Relaxed structures: C2/m TiO(201) on Imma MgB7(010)

3 cells of TiO(201) on 2 of MgB7(010), with [13-2] along [10-1]; the film is strained by −3.8% and −4.4% in the plane and +2.5% along its normal. The learned potential PET-MAD placed the film on the substrate, for up to three pairs of terminations. DFT then relaxed up to 6 Å on each side of the interface, with the rest of the substrate held and the rest of the film rigid, and the same atoms of each slab alone.

The interface (224 B, 32 Mg, 60 O and 60 Ti atoms), relaxed in r2SCAN+rVV10:
376
Lattice="5.9545 8.0925 0 -5.9545 8.0925 0 0 0 48" pbc="T T F"
Mg -1.456 1.989 7.112
Mg -1.456 10.081 7.112
Mg -0.02 5.217 7.583
Mg -0.02 13.309 7.583
B -0.01 7.854 8.025
B -0.011 15.946 8.025
B -2.955 4.261 8.096
B 3 4.261 8.096
B 0.029 3.065 8.338
B 0.029 11.157 8.338
B -2.997 9.076 8.483
B 2.957 9.076 8.483
B 0.026 1.389 8.784
B 0.026 9.481 8.784
B -2.985 10.765 8.787
B 2.969 10.765 8.787
B -1.501 3.698 8.912
B 1.521 3.699 8.882
B -4.497 8.445 8.876
B -1.456 8.439 8.88
B 1.458 8.445 8.876
B 4.498 8.439 8.88
B -1.501 11.79 8.912
B 1.521 11.791 8.882
B -3.904 5.392 9.074
B -2.043 5.39 9.085
B 2.051 5.392 9.074
B 3.911 5.39 9.085
B -0.94 6.773 9.105
B 0.949 6.776 9.098
B -0.94 14.866 9.105
B 0.949 14.869 9.098
B -0.928 1.327 10.381
B 0.932 1.325 10.369
B -0.928 9.419 10.381
B 0.932 9.418 10.369
B -3.904 10.811 10.381
B -2.045 10.811 10.4
B 2.05 10.811 10.381
B 3.91 10.811 10.4
B 1.515 4.409 10.544
B -4.483 7.732 10.545
B 1.471 7.732 10.545
B 1.515 12.501 10.544
B -1.508 4.406 10.559
B -2.976 5.47 10.596
B 2.979 5.47 10.596
B 0.001 6.676 10.61
B -1.473 7.734 10.551
B 4.482 7.734 10.551
B -1.508 12.498 10.559
B 0.001 14.768 10.61
B 0.002 4.97 11.23
B -2.977 7.168 11.234
B 2.977 7.168 11.234
B 0.002 13.062 11.23
B 0.001 0.204 11.446
B 0.001 8.296 11.446
B -2.978 11.934 11.447
B 2.977 11.934 11.447
Mg 0 2.95 12.313
Mg -4.466 6.069 12.313
Mg -1.489 6.069 12.313
Mg 1.489 6.069 12.313
Mg 4.466 6.069 12.313
Mg -2.977 9.189 12.313
Mg 2.977 9.189 12.313
Mg 0 11.042 12.313
B 0 0.198 13.184
B 0 8.29 13.184
B -2.977 11.941 13.184
B 2.977 11.941 13.184
B 0 4.98 13.44
B -2.977 7.159 13.44
B 2.977 7.159 13.44
B 0 13.072 13.44
B -1.506 4.408 14.102
B 1.506 4.408 14.102
B -2.977 5.473 14.056
B 2.977 5.473 14.056
B 0 6.666 14.056
B -4.483 7.731 14.102
B -1.471 7.731 14.102
B 1.471 7.731 14.102
B 4.484 7.731 14.102
B -1.506 12.5 14.102
B 1.506 12.5 14.102
B 0 14.758 14.056
B -0.927 1.322 14.25
B 0.927 1.322 14.25
B -0.927 9.414 14.25
B 0.927 9.414 14.25
B -3.904 10.817 14.25
B -2.05 10.817 14.25
B 2.05 10.817 14.25
B 3.904 10.817 14.25
B -3.904 5.368 15.583
B -2.05 5.368 15.583
B 2.05 5.368 15.583
B 3.904 5.368 15.583
B -0.927 6.771 15.583
B 0.927 6.77 15.583
B -0.927 14.863 15.583
B 0.927 14.863 15.583
B -1.506 3.685 15.731
B 1.506 3.685 15.731
B -4.483 8.454 15.731
B -1.471 8.454 15.731
B 1.471 8.454 15.731
B 4.484 8.454 15.731
B -1.506 11.777 15.731
B 1.506 11.777 15.731
B 0 1.427 15.777
B 0 9.519 15.777
B -2.977 10.712 15.777
B 2.977 10.712 15.777
B 0 3.113 16.393
B -2.977 9.026 16.393
B 2.977 9.026 16.393
B 0 11.205 16.393
B -2.977 4.244 16.65
B 2.977 4.244 16.65
B 0 7.894 16.65
B 0 15.987 16.65
Mg -1.489 2.023 17.521
Mg 1.489 2.023 17.521
Mg 0 5.143 17.521
Mg -2.977 6.996 17.521
Mg 2.977 6.996 17.521
Mg -1.489 10.116 17.521
Mg 1.489 10.116 17.521
Mg 0 13.235 17.521
B -2.977 4.244 18.392
B 2.977 4.244 18.392
B 0 7.894 18.392
B 0 15.987 18.392
B 0 3.113 18.648
B -2.977 9.026 18.648
B 2.977 9.026 18.648
B 0 11.205 18.648
B 0 1.427 19.264
B -1.506 3.685 19.31
B 1.506 3.685 19.31
B -4.484 8.454 19.31
B -1.471 8.454 19.31
B 1.471 8.454 19.31
B 4.483 8.454 19.31
B 0 9.519 19.264
B -2.977 10.712 19.264
B 2.977 10.712 19.264
B -1.506 11.777 19.31
B 1.506 11.777 19.31
B -3.904 5.368 19.458
B -2.05 5.368 19.458
B 2.05 5.368 19.458
B 3.904 5.368 19.458
B -0.927 6.771 19.458
B 0.927 6.77 19.458
B -0.927 14.863 19.458
B 0.927 14.863 19.458
B -0.927 1.322 20.791
B 0.927 1.322 20.791
B -0.927 9.414 20.791
B 0.927 9.414 20.791
B -3.904 10.817 20.791
B -2.05 10.817 20.791
B 2.05 10.817 20.791
B 3.904 10.817 20.791
B -1.506 4.408 20.939
B 1.506 4.408 20.939
B -4.483 7.731 20.939
B -1.471 7.731 20.939
B 1.471 7.731 20.939
B 4.483 7.731 20.939
B -1.506 12.5 20.939
B 1.506 12.5 20.939
B -2.977 5.473 20.985
B 2.977 5.473 20.985
B 0 6.666 20.985
B 0 14.758 20.985
B 0 4.98 21.601
B -2.977 7.159 21.601
B 2.977 7.159 21.601
B 0 13.072 21.601
B 0 0.198 21.858
B 0 8.29 21.858
B -2.977 11.941 21.858
B 2.977 11.941 21.858
Mg 0 2.95 22.729
Mg -4.466 6.069 22.729
Mg -1.489 6.069 22.729
Mg 1.489 6.069 22.729
Mg 4.466 6.069 22.729
Mg -2.977 9.189 22.729
Mg 2.977 9.189 22.729
Mg 0 11.042 22.729
B 0.003 0.212 23.602
B -0.007 8.299 23.597
B -2.976 11.939 23.613
B 2.978 11.945 23.606
B -0.003 4.982 23.873
B -2.984 7.157 23.875
B 2.974 7.163 23.859
B 0.001 13.079 23.869
B -1.512 4.415 24.516
B 1.504 4.399 24.539
B -2.98 5.468 24.488
B 2.977 5.462 24.454
B -0.001 6.671 24.483
B -4.491 7.739 24.525
B -1.48 7.738 24.513
B 1.464 7.739 24.516
B 4.484 7.747 24.51
B -1.505 12.507 24.523
B 1.505 12.496 24.531
B -0.005 14.773 24.482
B -0.917 1.34 24.65
B -0.929 9.434 24.641
B 0.934 1.341 24.673
B 0.928 9.42 24.654
B -3.888 10.819 24.717
B -2.041 10.836 24.695
B 2.054 10.811 24.664
B 3.919 10.825 24.663
B -3.939 5.354 26.015
B -2.064 5.356 26.026
B 2.027 5.38 25.968
B 3.92 5.386 25.968
B -0.911 6.769 26.016
B 0.921 6.775 26.019
B -0.927 14.874 26.007
B 0.906 14.858 26.026
B -4.483 8.453 26.142
B -1.455 8.467 26.119
B 1.463 8.468 26.147
B 4.506 8.478 26.149
B -0.019 1.423 26.207
B -1.533 3.655 26.164
B 1.521 3.704 26.223
B -0.001 9.514 26.188
B 2.989 10.716 26.204
B 1.503 11.749 26.166
B -1.52 11.806 26.221
B -2.953 10.768 26.292
B -2.961 9.055 26.746
B 3.005 9.093 26.709
B -0.024 11.13 26.819
B 0.003 3.061 26.859
B -2.997 4.212 27.119
B 2.973 4.386 27.079
B -0.054 7.936 27.081
B -0.012 16.022 27.105
Mg 2.99 7.023 27.57
Mg -2.937 6.946 27.924
Ti -0.652 4.803 28.032
Ti -1.422 9.722 28.064
Mg -4.503 9.78 28.068
Mg 1.538 9.966 28.071
Ti 4.539 9.917 28.212
Ti 0.352 12.763 28.197
O -4.327 6.046 29.082
O 0.811 5.099 29.335
O -1.155 13.149 29.346
Ti 2.92 4.846 29.368
O -3.551 11.087 29.423
O -1.314 3.448 29.48
O 0.979 11.438 29.532
Ti 2.833 12.102 29.546
Ti -5.272 7.568 29.989
Ti 0.485 3.219 30.062
Ti -1.178 7.95 30.514
Ti 2.875 7.931 30.49
Ti -3.208 9.594 30.548
Ti 0.74 9.853 30.591
O 4.818 7.724 30.876
O 0.85 7.824 30.891
O -3.274 7.749 30.982
O 2.809 5.882 31.194
Ti 0.729 5.812 31.316
Ti -3.201 5.845 31.365
O -1.203 5.943 31.363
Ti -1.1 13.761 31.361
O 0.775 14.096 31.47
O 2.78 12.033 31.775
O 0.723 3.904 31.894
O -1.199 11.961 31.904
O -1.183 1.999 32.411
Ti -1.203 10.133 32.418
Ti 2.861 10.215 32.39
Ti 0.741 1.976 32.541
O -3.203 10.101 32.502
O 0.824 10.114 32.546
O 2.799 8.181 32.737
O -1.181 8.167 32.826
Ti 0.817 8.065 33.046
Ti 4.778 8.111 32.994
O -5.159 8.17 32.995
Ti -3.182 8.073 33.074
Ti 2.801 6.261 33.317
Ti -1.179 6.278 33.433
Ti 0.782 14.361 33.472
Ti -3.172 4.49 33.776
Ti 0.803 4.522 33.794
Ti -1.186 12.58 33.816
O -1.189 4.361 34.079
O 2.782 4.376 34.078
O 0.803 12.443 34.09
Ti -1.196 2.374 34.526
O 0.799 2.506 34.531
O -1.185 10.557 34.51
O 2.781 10.558 34.486
Ti -3.164 10.482 34.566
Ti 0.8 10.482 34.587
O -3.172 8.599 35.026
O 0.798 8.599 35.026
O 4.768 8.599 35.026
Ti -3.171 6.706 35.454
Ti 0.799 6.706 35.454
Ti 4.769 6.706 35.454
O -1.185 6.713 35.569
O 2.784 6.713 35.569
O 0.799 14.806 35.569
O -3.17 4.768 35.988
O 0.799 4.768 35.988
O -1.186 12.86 35.988
Ti -1.185 4.683 36.169
Ti 2.785 4.683 36.169
Ti 0.8 12.776 36.169
Ti 0.793 2.87 36.586
Ti -1.191 10.962 36.586
Ti 2.778 10.962 36.586
Ti -3.171 9.136 36.995
Ti 0.798 9.136 36.995
Ti 4.768 9.136 36.995
O -5.157 9.062 37.158
O -1.187 9.062 37.158
O 2.783 9.062 37.158
O -3.172 7.116 37.515
O 0.797 7.116 37.515
O 4.767 7.116 37.515
Ti -5.157 7.103 37.636
Ti -1.187 7.103 37.636
Ti 2.782 7.103 37.636
O -1.191 5.213 38.129
O 2.779 5.213 38.129
O 0.794 13.305 38.129
Ti -1.186 3.344 38.69
O 0.798 3.295 38.697
Ti -3.171 11.436 38.69
O -1.187 11.387 38.697
Ti 0.799 11.436 38.69
O 2.783 11.387 38.697
O -3.175 9.465 39.123
O 0.795 9.465 39.123
O 4.764 9.465 39.123
Ti 0.794 1.229 39.386
Ti -1.19 9.322 39.386
Ti 2.779 9.322 39.386
Ti -3.178 7.524 39.522
Ti 0.792 7.524 39.522
Ti 4.761 7.524 39.522
Ti -1.187 5.813 39.992
Ti 2.783 5.813 39.992
Ti 0.798 13.906 39.992
O -3.172 5.826 40.495
O 0.798 5.826 40.495
O -1.187 13.918 40.495
Ti 0.798 3.725 40.644
Ti -1.187 11.817 40.644
Ti 2.783 11.817 40.644
O -1.188 3.928 40.763
O 2.781 3.928 40.763
O 0.797 12.02 40.763
O 0.794 1.969 41.095
O -1.191 10.061 41.095
O 2.779 10.061 41.095

The strained slab of C2/m TiO(201) alone (60 O and 60 Ti atoms), relaxed in r2SCAN+rVV10:
120
Lattice="5.9545 8.0925 0 -5.9545 8.0925 0 0 0 25.6" pbc="T T F"
O -3.12 5.516 6.849
O -1.135 13.607 6.849
O 0.85 5.512 6.851
O -1.136 3.49 7.126
Ti -1.136 5.536 7.059
Ti 2.835 5.535 7.059
O -3.12 11.583 7.126
O 0.85 11.584 7.126
Ti 0.85 13.629 7.058
Ti 0.849 3.522 7.574
Ti -1.135 11.618 7.575
Ti 2.834 11.62 7.575
Ti -1.137 1.792 8.118
Ti -3.119 9.884 8.119
Ti 0.85 9.884 8.117
Ti -5.105 8.058 8.362
Ti -1.135 8.054 8.365
Ti 2.834 8.053 8.365
O -3.12 7.95 8.46
O 0.85 7.95 8.459
O 4.819 7.95 8.46
Ti -3.12 5.985 8.906
Ti 0.85 5.985 8.907
Ti -1.136 14.078 8.907
O -1.135 5.957 8.994
O 2.834 5.956 8.994
O 0.85 14.052 8.993
O 0.849 4.089 9.477
O -1.134 12.182 9.477
O 2.833 12.182 9.478
Ti 0.849 2.187 9.961
Ti -1.135 10.28 9.962
Ti 2.834 10.28 9.963
O -1.136 2.12 10.133
O -3.12 10.212 10.133
O 0.849 10.212 10.132
O -5.105 8.316 10.486
O -1.135 8.316 10.488
O 2.834 8.316 10.488
Ti -3.12 8.189 10.713
Ti 0.85 8.188 10.713
Ti 4.819 8.189 10.713
Ti -1.135 6.387 11.033
Ti 2.835 6.387 11.033
Ti 0.85 14.48 11.033
Ti -3.12 4.614 11.416
Ti 0.85 4.613 11.415
Ti -1.135 12.706 11.416
O -1.135 4.472 11.71
O 2.834 4.472 11.71
O 0.849 12.564 11.71
O 0.849 2.61 12.107
O -1.136 10.702 12.108
O 2.834 10.702 12.108
Ti -1.136 2.512 12.236
Ti -3.121 10.604 12.236
Ti 0.849 10.604 12.235
O -3.12 8.714 12.655
O 0.849 8.714 12.655
O 4.819 8.714 12.655
Ti -3.119 6.821 13.082
Ti 0.85 6.821 13.082
Ti 4.82 6.821 13.082
O -1.134 6.828 13.198
O 2.836 6.828 13.198
O 0.851 14.92 13.198
O -3.119 4.882 13.617
O 0.851 4.882 13.617
O -1.134 12.975 13.617
Ti -1.134 4.798 13.798
Ti 2.836 4.798 13.798
Ti 0.851 12.89 13.798
Ti 0.845 2.984 14.214
Ti -1.14 11.077 14.214
Ti 2.83 11.077 14.214
Ti -3.12 9.251 14.624
Ti 0.85 9.251 14.624
Ti 4.819 9.251 14.624
O -5.105 9.177 14.787
O -1.135 9.177 14.787
O 2.834 9.177 14.787
O -3.121 7.23 15.144
O 0.849 7.23 15.144
O 4.818 7.23 15.144
Ti -5.106 7.218 15.265
Ti -1.136 7.218 15.265
Ti 2.834 7.218 15.265
O -1.139 5.327 15.758
O 2.83 5.327 15.758
O 0.845 13.419 15.758
O 0.85 3.409 16.326
Ti -1.135 3.458 16.319
O -1.135 11.502 16.326
O 2.834 11.502 16.326
Ti -3.12 11.551 16.319
Ti 0.85 11.551 16.319
O -3.124 9.579 16.752
O 0.846 9.579 16.752
O 4.816 9.579 16.752
Ti 0.846 1.344 17.015
Ti -1.139 9.436 17.015
Ti 2.83 9.436 17.015
Ti -3.127 7.639 17.151
Ti 0.843 7.639 17.151
Ti 4.813 7.639 17.151
Ti -1.136 5.928 17.621
Ti 2.834 5.928 17.621
Ti 0.849 14.02 17.621
O -3.121 5.94 18.124
O 0.849 5.94 18.124
O -1.136 14.033 18.124
Ti 0.849 3.839 18.273
Ti -1.136 11.932 18.273
Ti 2.834 11.932 18.273
O -1.137 4.042 18.391
O 2.833 4.042 18.391
O 0.848 12.135 18.391
O 0.846 2.083 18.724
O -1.139 10.176 18.724
O 2.83 10.176 18.724

The interface (224 B, 32 Mg, 60 O and 60 Ti atoms), relaxed in r2SCAN+rVV10:
376
Lattice="5.9545 8.0925 0 -5.9545 8.0925 0 0 0 48" pbc="T T F"
Mg -1.456 1.989 7.138
Mg -1.456 10.081 7.138
Mg -0.02 5.217 7.61
Mg -0.02 13.309 7.61
B -2.955 4.261 8.123
B 3 4.261 8.123
B -0.01 7.854 8.052
B -0.011 15.946 8.052
B 0.029 3.065 8.365
B 0.029 11.157 8.365
B -2.997 9.076 8.51
B 2.957 9.076 8.51
B 0.026 1.389 8.811
B 0.026 9.481 8.811
B -2.985 10.765 8.813
B 2.969 10.765 8.813
B -1.501 3.698 8.938
B 1.521 3.699 8.908
B -4.497 8.445 8.903
B -1.456 8.439 8.907
B 1.458 8.445 8.903
B 4.498 8.439 8.907
B -1.501 11.79 8.938
B 1.521 11.791 8.908
B -3.904 5.392 9.101
B -2.043 5.39 9.111
B 2.051 5.392 9.101
B 3.911 5.39 9.111
B -0.94 6.773 9.132
B 0.949 6.776 9.125
B -0.94 14.866 9.132
B 0.949 14.869 9.125
B -0.928 1.327 10.407
B 0.932 1.325 10.396
B -0.928 9.419 10.407
B 0.932 9.418 10.396
B -3.904 10.811 10.408
B -2.045 10.811 10.426
B 2.05 10.811 10.408
B 3.91 10.811 10.426
B -1.508 4.406 10.586
B 1.515 4.409 10.57
B -2.976 5.47 10.623
B 2.979 5.47 10.623
B 0.001 6.676 10.637
B -4.483 7.732 10.571
B -1.473 7.734 10.577
B 1.471 7.732 10.571
B 4.482 7.734 10.577
B -1.508 12.498 10.586
B 1.515 12.501 10.57
B 0.001 14.768 10.637
B 0.002 4.97 11.256
B -2.977 7.168 11.261
B 2.977 7.168 11.261
B 0.002 13.062 11.256
B 0.001 0.204 11.473
B 0.001 8.296 11.473
B -2.978 11.934 11.474
B 2.977 11.934 11.474
Mg 0 2.95 12.339
Mg -4.466 6.069 12.339
Mg -1.489 6.069 12.339
Mg 1.489 6.069 12.339
Mg 4.466 6.069 12.339
Mg -2.977 9.189 12.339
Mg 2.977 9.189 12.339
Mg 0 11.042 12.339
B 0 0.198 13.21
B 0 8.29 13.21
B -2.977 11.941 13.21
B 2.977 11.941 13.21
B 0 4.98 13.467
B -2.977 7.159 13.467
B 2.977 7.159 13.467
B 0 13.072 13.467
B -1.506 4.408 14.129
B 1.506 4.408 14.129
B -2.977 5.473 14.082
B 2.977 5.473 14.082
B 0 6.666 14.082
B -4.483 7.731 14.129
B -1.471 7.731 14.129
B 1.471 7.731 14.129
B 4.484 7.731 14.129
B -1.506 12.5 14.129
B 1.506 12.5 14.129
B 0 14.758 14.082
B -0.927 1.322 14.277
B 0.927 1.322 14.277
B -0.927 9.414 14.277
B 0.927 9.414 14.277
B -3.904 10.817 14.277
B -2.05 10.817 14.277
B 2.05 10.817 14.277
B 3.904 10.817 14.277
B -3.904 5.368 15.609
B -2.05 5.368 15.609
B 2.05 5.368 15.609
B 3.904 5.368 15.609
B -0.927 6.771 15.609
B 0.927 6.77 15.609
B -0.927 14.863 15.609
B 0.927 14.863 15.609
B 0 1.427 15.804
B -1.506 3.685 15.758
B 1.506 3.685 15.758
B -4.483 8.454 15.758
B -1.471 8.454 15.758
B 1.471 8.454 15.758
B 4.484 8.454 15.758
B 0 9.519 15.804
B -2.977 10.712 15.804
B 2.977 10.712 15.804
B -1.506 11.777 15.758
B 1.506 11.777 15.758
B 0 3.113 16.419
B -2.977 9.026 16.419
B 2.977 9.026 16.419
B 0 11.205 16.419
B -2.977 4.244 16.676
B 2.977 4.244 16.676
B 0 7.894 16.676
B 0 15.987 16.676
Mg -1.489 2.023 17.547
Mg 1.489 2.023 17.547
Mg 0 5.143 17.547
Mg -2.977 6.996 17.547
Mg 2.977 6.996 17.547
Mg -1.489 10.116 17.547
Mg 1.489 10.116 17.547
Mg 0 13.235 17.547
B -2.977 4.244 18.418
B 2.977 4.244 18.418
B 0 7.894 18.418
B 0 15.987 18.418
B 0 3.113 18.675
B -2.977 9.026 18.675
B 2.977 9.026 18.675
B 0 11.205 18.675
B 0 1.427 19.29
B -1.506 3.685 19.337
B 1.506 3.685 19.337
B -4.484 8.454 19.337
B -1.471 8.454 19.337
B 1.471 8.454 19.337
B 4.483 8.454 19.337
B 0 9.519 19.29
B -2.977 10.712 19.29
B 2.977 10.712 19.29
B -1.506 11.777 19.337
B 1.506 11.777 19.337
B -3.904 5.368 19.485
B -2.05 5.368 19.485
B 2.05 5.368 19.485
B 3.904 5.368 19.485
B -0.927 6.771 19.485
B 0.927 6.77 19.485
B -0.927 14.863 19.485
B 0.927 14.863 19.485
B -0.927 1.322 20.817
B 0.927 1.322 20.817
B -0.927 9.414 20.817
B 0.927 9.414 20.817
B -3.904 10.817 20.817
B -2.05 10.817 20.817
B 2.05 10.817 20.817
B 3.904 10.817 20.817
B -1.506 4.408 20.966
B 1.506 4.408 20.966
B -2.977 5.473 21.012
B 2.977 5.473 21.012
B 0 6.666 21.012
B -4.483 7.731 20.966
B -1.471 7.731 20.966
B 1.471 7.731 20.966
B 4.483 7.731 20.966
B -1.506 12.5 20.966
B 1.506 12.5 20.966
B 0 14.758 21.012
B 0 4.98 21.627
B -2.977 7.159 21.627
B 2.977 7.159 21.627
B 0 13.072 21.627
B 0 0.198 21.884
B 0 8.29 21.884
B -2.977 11.941 21.884
B 2.977 11.941 21.884
Mg 0 2.95 22.755
Mg -4.466 6.069 22.755
Mg -1.489 6.069 22.755
Mg 1.489 6.069 22.755
Mg 4.466 6.069 22.755
Mg -2.977 9.189 22.755
Mg 2.977 9.189 22.755
Mg 0 11.042 22.755
B -0.01 0.228 23.627
B -2.966 11.9 23.627
B 2.98 11.912 23.638
B -0.008 8.303 23.65
B 0.005 4.976 23.891
B -2.981 7.164 23.879
B 2.975 7.154 23.907
B 0.002 13.064 23.865
B -1.507 4.396 24.544
B 1.519 4.37 24.529
B 2.989 5.436 24.49
B -2.971 5.453 24.458
B -0.003 6.681 24.499
B -4.496 7.752 24.523
B -1.479 12.458 24.54
B 1.506 12.481 24.541
B -0.015 14.782 24.466
B -1.496 7.74 24.587
B 1.467 7.74 24.567
B 4.483 7.756 24.562
B -0.923 1.34 24.744
B 0.914 1.326 24.73
B -0.922 9.407 24.738
B 0.927 9.423 24.75
B -3.902 10.777 24.723
B -2.04 10.779 24.701
B 2.066 10.808 24.763
B 3.914 10.817 24.755
B -3.935 5.37 25.924
B 0.904 14.865 25.935
B 2.054 5.308 25.973
B -2.044 5.373 25.971
B -0.953 6.784 26.033
B 0.921 6.784 26.008
B -1.983 13.418 25.998
B -0.908 14.861 25.993
B -1.511 3.7 26.228
B 1.534 3.67 26.185
B -4.5 8.466 26.173
B 1.483 8.468 26.221
B 4.52 8.51 26.231
B -1.466 11.707 26.196
B 1.503 11.772 26.22
B 0.011 1.411 26.345
B -1.47 8.465 26.289
B -0.014 9.483 26.302
B -2.965 10.698 26.268
B 2.996 10.752 26.352
B -0.022 3.035 26.95
B 3.089 4.2 27.048
B -3.083 9.024 26.99
B 3.036 9.151 26.951
B 0.036 11.152 26.953
B -2.998 4.353 27.053
B 0.035 15.936 27.117
B -0.043 7.802 27.211
Mg 3.113 7.066 27.288
Ti 0.05 5.123 27.434
Mg -3.826 6.736 27.794
Ti -1.584 10.086 28.071
Mg 1.322 9.691 28.196
O -3.11 4.826 28.419
Mg 1.652 3.095 28.518
O 1.357 5.162 28.871
O -0.739 13.21 28.879
Ti 1.027 12.492 28.958
Ti 3.364 5.122 29.171
Ti -1.71 7.158 29.403
Ti 1.041 6.943 29.546
Ti -0.393 14.989 29.499
Ti -4.288 8.661 29.636
Ti 3.583 8.666 29.569
O -2.239 8.913 30.004
O -0.397 0.775 30.063
O 1.608 8.777 30.087
O 1.571 2.563 30.467
Ti -0.48 2.778 30.541
O 3.553 10.583 30.52
O -0.399 10.736 30.616
Ti 1.564 10.675 30.688
Ti -2.316 10.791 30.652
O 1.551 12.612 30.95
O -0.419 4.546 31.112
O -2.468 12.672 31.091
Ti -4.301 6.431 31.245
O -2.335 6.459 31.361
O 1.542 6.488 31.609
Ti 3.536 6.47 31.566
O -0.374 14.592 31.559
Ti -0.428 6.394 31.7
O -4.336 8.381 31.833
O 3.581 8.391 31.98
Ti -2.336 8.428 32.131
O -0.378 8.361 32.201
Ti 1.573 8.46 32.217
Ti 5.58 8.505 32.166
Ti -4.338 10.264 32.571
Ti -0.396 10.276 32.625
Ti 3.581 10.275 32.616
Ti 1.596 12.081 32.927
Ti -0.392 3.925 32.981
Ti -2.379 12.094 32.992
O -2.382 4.107 33.244
O 1.588 4.083 33.255
O -0.386 12.201 33.254
O -4.362 6.009 33.544
O 3.59 6.011 33.643
Ti -2.403 6.091 33.636
O -0.397 5.956 33.708
Ti 1.602 6.06 33.689
Ti -0.368 14.178 33.662
O -2.402 7.957 34.137
O 5.575 7.958 34.142
O 1.613 7.947 34.178
Ti -0.387 1.767 34.6
Ti -2.372 9.86 34.6
Ti 1.597 9.86 34.6
O -4.357 9.853 34.716
O -0.387 9.853 34.716
O 3.583 9.853 34.716
O -0.386 3.701 35.107
O -2.371 11.793 35.107
O 1.599 11.793 35.107
Ti -2.371 3.738 35.366
Ti 1.599 3.738 35.366
Ti -0.386 11.83 35.366
Ti -0.392 5.602 35.718
Ti 3.578 5.602 35.718
Ti 1.593 13.694 35.718
Ti -2.372 7.443 36.136
Ti 1.597 7.443 36.136
Ti -0.387 15.535 36.136
O -4.357 7.513 36.288
O -0.387 7.513 36.288
O 3.582 7.513 36.288
O -0.39 1.341 36.725
O -2.375 9.434 36.725
O 1.595 9.434 36.725
Ti -4.36 9.447 36.784
Ti -0.39 9.447 36.784
Ti 3.58 9.447 36.784
O -2.378 3.239 37.297
O 1.591 3.239 37.297
O -0.393 11.331 37.297
Ti -2.371 5.148 37.766
Ti 1.598 5.148 37.766
O -0.386 5.168 37.783
O 3.583 5.168 37.783
Ti -0.387 13.24 37.766
O 1.598 13.261 37.783
O -2.373 7.109 38.258
O 1.596 7.109 38.258
O -0.389 15.202 38.258
Ti -4.358 7.193 38.436
Ti -0.389 7.193 38.436
Ti 3.581 7.193 38.436
Ti -0.393 0.885 39.015
Ti -2.378 8.977 39.015
Ti 1.592 8.977 39.015
Ti 1.595 2.729 39.175
Ti -0.39 10.821 39.175
Ti 3.579 10.821 39.175
O -0.39 2.793 39.486
O -2.375 10.886 39.486
O 1.594 10.886 39.486
Ti -0.391 4.732 39.714
Ti -2.376 12.824 39.714
Ti 1.594 12.824 39.714
O -2.375 4.632 39.849
O 1.594 4.632 39.849
O -0.391 12.724 39.849
O -4.364 6.502 40.368
O -0.394 6.502 40.368
O 3.575 6.502 40.368
Ti -4.36 8.243 40.887
Ti -0.39 8.243 40.887
Ti 3.579 8.243 40.887
O -2.375 8.555 40.989
O 1.595 8.555 40.989
O 5.565 8.555 40.989
